Relaxed structures: Pm-3m KMgF3(100) on I4/mcm SrS2(001)

5 cells of KMgF3(100) on 2 of SrS2(001), with [02-1] along [1-10]; the film is strained by −2.3% and −2.3% in the plane and +1.6% along its normal. The learned potential PET-MAD placed the film on the substrate, for up to three pairs of terminations. DFT then relaxed up to 6 Å on each side of the interface, with the rest of the substrate held and the rest of the film rigid, and the same atoms of each slab alone.

The interface (75 F, 25 K, 25 Mg, 40 S and 20 Sr atoms), relaxed in r2SCAN+rVV10:
185
Lattice="6.1029 6.1029 0 -6.1029 6.1029 0 0 0 53.76" pbc="T T F"
S -2.317 5.364 7.344
S 3.786 5.364 7.344
S -3.787 6.848 7.345
S 2.316 6.848 7.345
Sr -3.047 3.053 8.968
Sr 0.003 6.098 8.96
Sr -3.047 9.156 8.968
Sr 0.003 12.201 8.96
S 0.743 2.308 10.815
S -0.744 3.8 10.822
S 0.743 8.41 10.815
S -0.744 9.903 10.822
S -3.799 5.358 10.92
S 2.304 5.358 10.92
S -2.304 6.846 10.92
S 3.799 6.846 10.92
Sr 0 0 12.789
Sr -3.051 3.051 12.789
Sr 3.051 3.051 12.789
Sr 0 6.103 12.789
S -0.743 2.308 14.697
S 0.743 3.795 14.697
S -2.308 5.359 14.697
S 3.795 5.359 14.697
S -3.795 6.846 14.697
S 2.308 6.846 14.697
S -0.743 8.411 14.697
S 0.743 9.898 14.697
Sr 0 0 16.606
Sr -3.051 3.051 16.606
Sr 3.051 3.051 16.606
Sr 0 6.103 16.606
S 0.743 2.308 18.515
S -0.743 3.795 18.515
S -3.795 5.359 18.515
S 2.308 5.359 18.515
S -2.308 6.846 18.515
S 3.795 6.846 18.515
S 0.743 8.411 18.515
S -0.743 9.898 18.515
Sr 0 0 20.424
Sr -3.051 3.051 20.424
Sr 3.051 3.051 20.424
Sr 0 6.103 20.424
S -2.339 5.361 22.14
S 3.821 5.361 22.144
S 2.296 6.806 22.149
S -3.783 6.886 22.157
S 0.672 3.851 22.529
S -0.786 8.448 22.518
S 0.833 9.82 22.53
S -0.703 2.233 22.553
Sr 3.099 3.554 24.324
Sr -0.552 6.041 24.352
Sr -5.534 6.097 24.361
Sr 2.994 8.528 24.406
S -3.048 5.021 25.725
S 2.021 6.003 25.739
S 4.105 6.034 25.732
S -3.025 7.104 25.734
F 1.894 8.501 28.032
F -0.565 7.26 28.096
F -1.814 9.709 28.11
F 0.637 10.95 28.114
F -0.53 1.177 28.278
F 1.861 2.432 28.302
F -1.786 3.571 28.29
Mg -3.618 4.239 28.327
F 0.604 4.829 28.324
Mg 4.898 5.45 28.337
Mg 1.276 6.662 28.332
Mg -2.41 7.865 28.337
Mg 0.038 3.001 28.469
F -3.012 6.051 28.589
F 3.088 6.06 28.593
K 0.031 9.111 30.246
F -3.683 4.129 30.322
K 2.482 4.224 30.322
K -1.182 5.448 30.322
F 4.998 5.391 30.331
K -4.843 6.656 30.32
F 1.182 6.741 30.326
K 3.699 7.882 30.326
F -2.344 7.962 30.331
F 0.034 2.993 30.395
Mg -3.629 4.215 32.342
F 0.657 4.834 32.346
Mg 4.926 5.438 32.345
F -3.014 6.052 32.304
F 3.089 6.053 32.308
Mg 1.253 6.671 32.342
Mg -2.398 7.889 32.344
F -0.58 1.17 32.357
F 1.87 2.384 32.353
Mg 0.039 3.001 32.373
F -1.793 3.62 32.352
F -0.577 7.271 32.368
F 1.872 8.49 32.372
F -1.794 9.719 32.366
F 0.654 10.937 32.364
F 0.038 3.002 34.361
F -3.623 4.222 34.361
K 2.479 4.222 34.361
K -1.182 5.443 34.361
F 4.921 5.443 34.361
K -4.844 6.663 34.361
F 1.259 6.663 34.361
F -2.403 7.884 34.361
K 3.7 7.884 34.361
K 0.038 9.105 34.361
F -0.572 1.171 36.368
F 1.869 2.391 36.368
Mg 0.038 3.002 36.368
F -1.793 3.612 36.368
Mg -3.623 4.222 36.368
F 0.649 4.833 36.368
Mg 4.921 5.443 36.368
F -3.013 6.053 36.368
F 3.09 6.053 36.368
Mg 1.259 6.663 36.368
F -0.572 7.274 36.368
Mg -2.403 7.884 36.368
F 1.869 8.494 36.368
F -1.793 9.715 36.368
F 0.649 10.935 36.368
F 0.038 3.002 38.375
F -3.623 4.222 38.375
K 2.479 4.222 38.375
K -1.182 5.443 38.375
F 4.921 5.443 38.375
K -4.844 6.663 38.375
F 1.259 6.663 38.375
F -2.403 7.884 38.375
K 3.7 7.884 38.375
K 0.038 9.105 38.375
F -0.572 1.171 40.382
F 1.869 2.391 40.382
Mg 0.038 3.002 40.382
F -1.793 3.612 40.382
Mg -3.623 4.222 40.382
F 0.649 4.833 40.382
Mg 4.921 5.443 40.382
F -3.013 6.053 40.382
F 3.09 6.053 40.382
Mg 1.259 6.663 40.382
F -0.572 7.274 40.382
Mg -2.403 7.884 40.382
F 1.869 8.494 40.382
F -1.793 9.715 40.382
F 0.649 10.935 40.382
F 0.036 3.002 42.392
F -3.625 4.223 42.392
K 2.474 4.218 42.388
K -1.188 5.439 42.388
F 4.919 5.443 42.392
K -4.849 6.659 42.388
F 1.257 6.664 42.392
F -2.405 7.884 42.392
K 3.695 7.88 42.388
K 0.033 9.1 42.388
F -0.574 1.172 44.397
F 1.867 2.392 44.4
Mg 0.036 3.003 44.409
F -1.794 3.613 44.4
Mg -3.625 4.224 44.409
F 0.647 4.834 44.397
Mg 4.919 5.444 44.409
F -3.015 6.054 44.397
F 3.088 6.054 44.4
Mg 1.257 6.665 44.409
F -0.574 7.275 44.4
Mg -2.405 7.885 44.409
F 1.867 8.495 44.397
F -1.795 9.716 44.397
F 0.647 10.936 44.4
F 0.036 3.004 46.419
F -3.626 4.224 46.419
K 2.478 4.224 46.373
K -1.184 5.444 46.373
F 4.918 5.445 46.419
K -4.845 6.665 46.373
F 1.257 6.665 46.419
F -2.405 7.886 46.419
K 3.699 7.885 46.373
K 0.037 9.106 46.373

The strained slab of Pm-3m KMgF3(100) alone (75 F, 25 K and 25 Mg atoms), relaxed in r2SCAN+rVV10:
125
Lattice="6.1029 6.1029 0 -6.1029 6.1029 0 0 0 32" pbc="T T F"
F -0.569 1.169 6.926
F 1.873 2.389 6.926
F -1.788 3.611 6.924
F 0.653 4.832 6.927
F -3.01 6.053 6.927
F 3.093 6.054 6.929
F -0.568 7.271 6.926
F 1.871 8.493 6.927
F -1.791 9.714 6.925
F 0.652 10.933 6.924
Mg 0.043 3.001 7.047
Mg -3.619 4.221 7.047
Mg 4.925 5.442 7.048
Mg 1.263 6.663 7.048
Mg -2.399 7.883 7.047
K -4.838 6.663 8.95
K 3.701 7.879 8.95
F 0.04 3 9.008
F -3.621 4.22 9.007
K 2.485 4.219 8.952
K -1.177 5.441 8.95
F 4.926 5.439 9.007
F 1.262 6.66 9.007
F -2.399 7.882 9.007
K 0.044 9.103 8.952
F -0.566 1.167 11.005
F 1.875 2.388 11.003
Mg 0.044 2.999 11.014
F -1.788 3.607 11.003
Mg -3.618 4.219 11.014
F 0.653 4.829 11.007
Mg 4.927 5.439 11.015
F -3.008 6.05 11.006
F 3.097 6.05 11.004
Mg 1.265 6.66 11.016
F -0.567 7.269 11.005
Mg -2.397 7.881 11.015
F 1.872 8.492 11.007
F -1.787 9.711 11.007
F 0.655 10.932 11.005
F 0.043 2.998 13.019
F -3.618 4.218 13.019
K 2.485 4.218 13.019
K -1.177 5.439 13.019
F 4.926 5.439 13.019
K -4.839 6.659 13.019
F 1.264 6.659 13.019
F -2.398 7.88 13.019
K 3.705 7.88 13.019
K 0.043 9.1 13.019
F -0.567 1.167 15.026
F 1.874 2.387 15.026
Mg 0.043 2.998 15.026
F -1.787 3.608 15.026
Mg -3.618 4.218 15.026
F 0.654 4.828 15.026
Mg 4.926 5.439 15.026
F -3.008 6.049 15.026
F 3.095 6.049 15.026
Mg 1.264 6.659 15.026
F -0.567 7.27 15.026
Mg -2.398 7.88 15.026
F 1.874 8.49 15.026
F -1.787 9.711 15.026
F 0.654 10.931 15.026
F 0.043 2.998 17.033
F -3.618 4.218 17.033
K 2.485 4.218 17.033
K -1.177 5.439 17.033
F 4.926 5.439 17.033
K -4.839 6.659 17.033
F 1.264 6.659 17.033
F -2.398 7.88 17.033
K 3.705 7.88 17.033
K 0.043 9.1 17.033
F -0.567 1.167 19.04
F 1.874 2.387 19.04
Mg 0.043 2.998 19.04
F -1.787 3.608 19.04
Mg -3.618 4.218 19.04
F 0.654 4.828 19.04
Mg 4.926 5.439 19.04
F -3.008 6.049 19.04
F 3.095 6.049 19.04
Mg 1.264 6.659 19.04
F -0.567 7.27 19.04
Mg -2.398 7.88 19.04
F 1.874 8.49 19.04
F -1.787 9.711 19.04
F 0.654 10.931 19.04
K 2.479 4.214 21.046
K -1.182 5.435 21.046
K -4.844 6.655 21.046
K 3.7 7.876 21.046
K 0.038 9.096 21.046
F 0.041 2.998 21.05
F -3.62 4.218 21.05
F 4.924 5.439 21.05
F 1.262 6.66 21.05
F -2.4 7.88 21.05
F -0.569 1.168 23.055
F 1.873 2.388 23.058
Mg 0.042 2.999 23.067
F -1.789 3.609 23.058
Mg -3.62 4.22 23.067
F 0.652 4.829 23.055
Mg 4.924 5.44 23.067
F 3.093 6.05 23.058
F -3.01 6.05 23.055
Mg 1.262 6.661 23.067
F -0.569 7.27 23.058
Mg -2.4 7.881 23.067
F 1.872 8.491 23.055
F -1.789 9.712 23.055
F 0.652 10.932 23.058
K 2.483 4.22 25.03
K -1.179 5.44 25.03
K -4.84 6.661 25.03
K 3.704 7.881 25.03
K 0.042 9.102 25.03
F 0.041 2.999 25.076
F -3.62 4.22 25.076
F 4.923 5.441 25.076
F 1.262 6.661 25.076
F -2.4 7.882 25.076

The interface (75 F, 25 K, 25 Mg, 40 S and 20 Sr atoms), relaxed in r2SCAN+rVV10:
185
Lattice="6.1029 6.1029 0 -6.1029 6.1029 0 0 0 53.76" pbc="T T F"
S -2.317 5.364 7.014
S 3.786 5.364 7.014
S -3.787 6.848 7.014
S 2.316 6.848 7.014
Sr -3.047 3.053 8.638
Sr 0.003 6.098 8.629
Sr -3.047 9.156 8.638
Sr 0.003 12.201 8.629
S 0.743 2.308 10.484
S -0.744 3.8 10.491
S 0.743 8.41 10.484
S -0.744 9.903 10.491
S -3.799 5.358 10.59
S 2.304 5.358 10.59
S -2.304 6.846 10.589
S 3.799 6.846 10.589
Sr 0 0 12.458
Sr -3.051 3.051 12.458
Sr 3.051 3.051 12.458
Sr 0 6.103 12.458
S -0.743 2.308 14.367
S 0.743 3.795 14.367
S -2.308 5.359 14.367
S 3.795 5.359 14.367
S -3.795 6.846 14.367
S 2.308 6.846 14.367
S -0.743 8.411 14.367
S 0.743 9.898 14.367
Sr 0 0 16.276
Sr -3.051 3.051 16.276
Sr 3.051 3.051 16.276
Sr 0 6.103 16.276
S 0.743 2.308 18.185
S -0.743 3.795 18.185
S -3.795 5.359 18.185
S 2.308 5.359 18.185
S -2.308 6.846 18.185
S 3.795 6.846 18.185
S 0.743 8.411 18.185
S -0.743 9.898 18.185
Sr 0 0 20.094
Sr -3.051 3.051 20.094
Sr 3.051 3.051 20.094
Sr 0 6.103 20.094
S -2.321 5.331 21.826
S 3.812 5.389 21.815
S 2.281 6.829 21.823
S -3.76 6.863 21.818
S -0.671 2.232 22.205
S 0.691 3.861 22.207
S -0.81 8.477 22.198
S 0.817 9.841 22.204
Sr 3.098 3.634 24.03
Sr -5.503 6.137 24.036
Sr -0.556 6.082 24.029
Sr 3.039 8.581 24.03
S -3.051 5.063 25.478
S 2.026 6.121 25.482
S 4.121 6.088 25.476
S -3.003 7.158 25.476
F 2.57 4.27 28.584
F -1.058 5.527 28.58
F -4.793 6.75 28.587
F 3.793 8.006 28.584
F 0.128 9.19 28.565
K 0.131 3.088 28.661
K -3.532 4.328 28.658
K 4.989 5.531 28.654
K 1.371 6.745 28.656
K -2.317 7.948 28.651
F -0.486 1.26 30.617
F 1.958 2.472 30.616
F -1.698 3.703 30.615
Mg 2.573 4.301 30.582
F 0.745 4.915 30.614
Mg -1.085 5.531 30.581
F -2.922 6.139 30.596
F 3.181 6.139 30.597
Mg -4.76 6.747 30.583
F -0.478 7.36 30.607
Mg 3.789 7.976 30.582
F 1.959 8.582 30.609
Mg 0.129 9.19 30.574
F -1.7 9.797 30.609
F 0.737 11.02 30.61
K 0.13 3.088 32.618
K -3.532 4.308 32.616
F 2.574 4.309 32.61
F -1.091 5.532 32.609
K 5.012 5.527 32.616
F -4.751 6.746 32.61
K 1.351 6.75 32.615
K -2.31 7.969 32.615
F 3.788 7.969 32.61
F 0.13 9.19 32.609
F -0.48 1.256 34.623
F 1.961 2.477 34.623
F -1.7 3.698 34.623
Mg 2.572 4.308 34.623
F 0.741 4.918 34.623
Mg -1.09 5.528 34.623
F -2.921 6.139 34.623
F 3.182 6.139 34.623
Mg -4.752 6.749 34.623
F -0.48 7.359 34.623
Mg 3.792 7.97 34.623
F 1.961 8.58 34.623
Mg 0.13 9.19 34.623
F -1.7 9.8 34.623
F 0.741 11.021 34.623
K 0.13 3.087 36.63
K -3.531 4.308 36.63
F 2.572 4.308 36.63
F -1.09 5.528 36.63
K 5.013 5.529 36.63
F -4.752 6.749 36.63
K 1.351 6.749 36.63
K -2.311 7.97 36.63
F 3.792 7.97 36.63
F 0.13 9.19 36.63
F -0.48 1.256 38.636
F 1.961 2.477 38.636
F -1.7 3.698 38.636
Mg 2.572 4.308 38.636
F 0.741 4.918 38.636
Mg -1.09 5.528 38.636
F -2.921 6.139 38.636
F 3.182 6.139 38.636
Mg -4.752 6.749 38.636
F -0.48 7.359 38.636
Mg 3.792 7.97 38.636
F 1.961 8.58 38.636
Mg 0.13 9.19 38.636
F -1.7 9.8 38.636
F 0.741 11.021 38.636
K 0.13 3.087 40.644
K -3.531 4.308 40.644
F 2.572 4.308 40.644
F -1.09 5.528 40.644
K 5.013 5.529 40.644
F -4.752 6.749 40.644
K 1.351 6.749 40.644
K -2.311 7.97 40.644
F 3.792 7.97 40.644
F 0.13 9.19 40.644
Mg 2.573 4.31 42.648
Mg -1.089 5.531 42.648
Mg -4.75 6.751 42.648
Mg 3.794 7.972 42.648
Mg 0.132 9.192 42.648
F -0.48 1.257 42.659
F 1.96 2.479 42.657
F -1.702 3.7 42.657
F 0.741 4.918 42.659
F -2.921 6.139 42.659
F 3.18 6.141 42.657
F -0.481 7.361 42.657
F 1.961 8.58 42.659
F -1.7 9.801 42.659
F 0.739 11.023 42.657
K 0.129 3.089 44.71
K -3.533 4.309 44.71
F 2.569 4.309 44.655
F -1.092 5.53 44.655
K 5.011 5.53 44.71
F -4.754 6.75 44.655
K 1.349 6.75 44.71
K -2.312 7.971 44.71
F 3.79 7.971 44.655
F 0.128 9.191 44.655
Mg 2.568 4.31 46.614
Mg -1.094 5.53 46.614
Mg -4.755 6.751 46.614
Mg 3.788 7.971 46.614
Mg 0.127 9.192 46.614
F -0.484 1.257 46.735
F 1.957 2.479 46.735
F -1.705 3.699 46.735
F 0.736 4.919 46.735
F -2.925 6.139 46.735
F 3.178 6.14 46.735
F -0.484 7.361 46.735
F 1.957 8.58 46.735
F -1.705 9.801 46.735
F 0.736 11.023 46.735

The strained slab of Pm-3m KMgF3(100) alone (75 F, 25 K and 25 Mg atoms), relaxed in r2SCAN+rVV10:
125
Lattice="6.1029 6.1029 0 -6.1029 6.1029 0 0 0 32" pbc="T T F"
F 2.58 4.31 6.926
F -1.082 5.53 6.926
F -4.743 6.75 6.926
F 3.8 7.97 6.926
F 0.138 9.191 6.926
K 0.14 3.088 6.978
K -3.524 4.31 6.978
K 5.021 5.53 6.978
K 1.361 6.75 6.978
K -2.302 7.969 6.978
F -0.471 1.257 8.945
F 1.97 2.479 8.945
F -1.692 3.699 8.945
Mg 2.58 4.309 8.925
F 0.749 4.919 8.944
Mg -1.081 5.53 8.925
F -2.912 6.14 8.945
F 3.19 6.14 8.946
Mg -4.743 6.75 8.926
F -0.471 7.361 8.945
Mg 3.801 7.971 8.926
F 1.97 8.581 8.945
Mg 0.139 9.191 8.925
F -1.692 9.802 8.944
F 0.749 11.022 8.945
F 2.581 4.309 10.948
F -1.081 5.53 10.948
F -4.743 6.75 10.948
F 3.801 7.971 10.948
F 0.139 9.191 10.948
K 0.139 3.089 10.956
K -3.522 4.309 10.955
K 5.022 5.53 10.956
K 1.36 6.75 10.955
K -2.301 7.971 10.957
F -0.47 1.258 12.961
F 1.971 2.478 12.961
F -1.691 3.699 12.961
Mg 2.581 4.309 12.961
F 0.751 4.919 12.961
Mg -1.08 5.53 12.961
F -2.911 6.14 12.961
F 3.192 6.14 12.961
Mg -4.742 6.75 12.961
F -0.47 7.36 12.961
Mg 3.802 7.971 12.961
F 1.971 8.581 12.961
Mg 0.14 9.191 12.961
F -1.691 9.802 12.961
F 0.751 11.022 12.961
K 0.14 3.088 14.968
K -3.521 4.309 14.968
F 2.581 4.309 14.968
F -1.08 5.53 14.968
K 5.023 5.53 14.968
F -4.742 6.75 14.968
K 1.361 6.75 14.968
K -2.301 7.971 14.968
F 3.802 7.971 14.968
F 0.14 9.191 14.968
F -0.47 1.258 16.975
F 1.971 2.478 16.975
F -1.691 3.699 16.975
Mg 2.581 4.309 16.975
F 0.751 4.919 16.975
Mg -1.08 5.53 16.975
F -2.911 6.14 16.975
F 3.192 6.14 16.975
Mg -4.742 6.75 16.975
F -0.47 7.36 16.975
Mg 3.802 7.971 16.975
F 1.971 8.581 16.975
Mg 0.14 9.191 16.975
F -1.691 9.802 16.975
F 0.751 11.022 16.975
K 0.14 3.088 18.982
K -3.521 4.309 18.982
F 2.581 4.309 18.982
F -1.08 5.53 18.982
K 5.023 5.53 18.982
F -4.742 6.75 18.982
K 1.361 6.75 18.982
K -2.301 7.971 18.982
F 3.802 7.971 18.982
F 0.14 9.191 18.982
F -0.47 1.258 20.998
F 1.97 2.48 20.995
F -1.692 3.701 20.995
Mg 2.583 4.311 20.987
F 0.751 4.92 20.998
Mg -1.079 5.532 20.987
F -2.911 6.14 20.998
F 3.19 6.142 20.995
Mg -4.74 6.752 20.987
F -0.471 7.362 20.995
Mg 3.804 7.973 20.987
F 1.971 8.581 20.998
Mg 0.142 9.193 20.987
F -1.69 9.802 20.998
F 0.749 11.024 20.995
K 0.139 3.09 23.049
K -3.523 4.31 23.049
F 2.579 4.31 22.994
F -1.082 5.531 22.994
K 5.021 5.531 23.049
F -4.744 6.751 22.994
K 1.359 6.751 23.049
K -2.302 7.972 23.049
F 3.8 7.972 22.994
F 0.138 9.192 22.994
Mg 2.578 4.311 24.953
Mg -1.084 5.531 24.953
Mg -4.745 6.752 24.953
Mg 3.798 7.973 24.953
Mg 0.137 9.193 24.953
F -0.474 1.258 25.074
F 1.967 2.48 25.074
F -1.695 3.7 25.074
F 0.746 4.92 25.074
F -2.916 6.14 25.074
F 3.188 6.141 25.074
F -0.474 7.362 25.074
F 1.967 8.581 25.074
F -1.695 9.802 25.074
F 0.746 11.024 25.074
